Relaxed surfaces of Pd2Hg2Al (Cmmm)

Miller indices refer to the conventional cell with roughly a = 3.0 Å, b = 19.2 Å, c = 3.0 Å. A slab's termination, or an adsorbate's site, needn't be the most stable one. Unless it was free, the lattice is the bulk crystal's, which may come from another functional.

A (010) slab (1 Al, 2 Hg and 2 Pd atoms), relaxed in r2SCAN:
5
Lattice="3.0163 0 0 0 3.025 0 0 0 21.2891" pbc="T T F"
Hg 0 1.513 7.065
Pd 1.508 0 9.152
Al 0 1.513 10.645
Pd 1.508 0 12.137
Hg 0 1.513 14.225

A (010) slab with O added as an adsorbate (4 Al, 8 Hg, 1 O and 8 Pd atoms), relaxed in r2SCAN with the first 12 atoms held:
21
Lattice="0 6.05 0 -6.0327 -3.025 0 0 0 21.2891" pbc="T T F"
Hg -3.016 -1.513 5.815
Hg -3.016 1.513 5.815
Hg 0 1.513 5.815
Hg 0 4.538 5.815
Pd -4.525 0 7.902
Pd -1.508 0 7.902
Pd -4.525 3.025 7.902
Pd -1.508 3.025 7.902
Al -3.016 -1.513 9.395
Al -3.016 1.513 9.395
Al 0 1.513 9.395
Al 0 4.538 9.395
Pd -1.508 0 10.826
Pd -4.532 0 10.909
Pd -4.517 3.025 10.909
Pd -1.508 3.025 10.88
Hg -5.992 -1.464 12.93
Hg -5.992 1.464 12.93
Hg -3.057 1.561 12.93
Hg -3.057 4.489 12.93
O -1.508 0 13.749

A (010) slab with O added as an adsorbate (4 Al, 8 Hg, 1 O and 8 Pd atoms), relaxed in r2SCAN with the first 12 atoms held:
21
Lattice="0 6.05 0 -6.0327 -3.025 0 0 0 21.2891" pbc="T T F"
Hg -3.016 -1.513 5.815
Hg -3.016 1.513 5.815
Hg 0 1.513 5.815
Hg 0 4.538 5.815
Pd -4.525 0 7.902
Pd -1.508 0 7.902
Pd -4.525 3.025 7.902
Pd -1.508 3.025 7.902
Al -3.016 -1.513 9.395
Al -3.016 1.513 9.395
Al 0 1.513 9.395
Al 0 4.538 9.395
Pd -4.561 0 10.91
Pd -1.504 0 10.856
Pd -4.53 3.025 10.853
Pd -1.471 3.025 10.921
Hg -3.03 -1.513 12.906
Hg -3.03 1.513 12.906
Hg -0.02 1.614 12.945
Hg -0.02 4.436 12.945
O -5.922 3.025 14.25
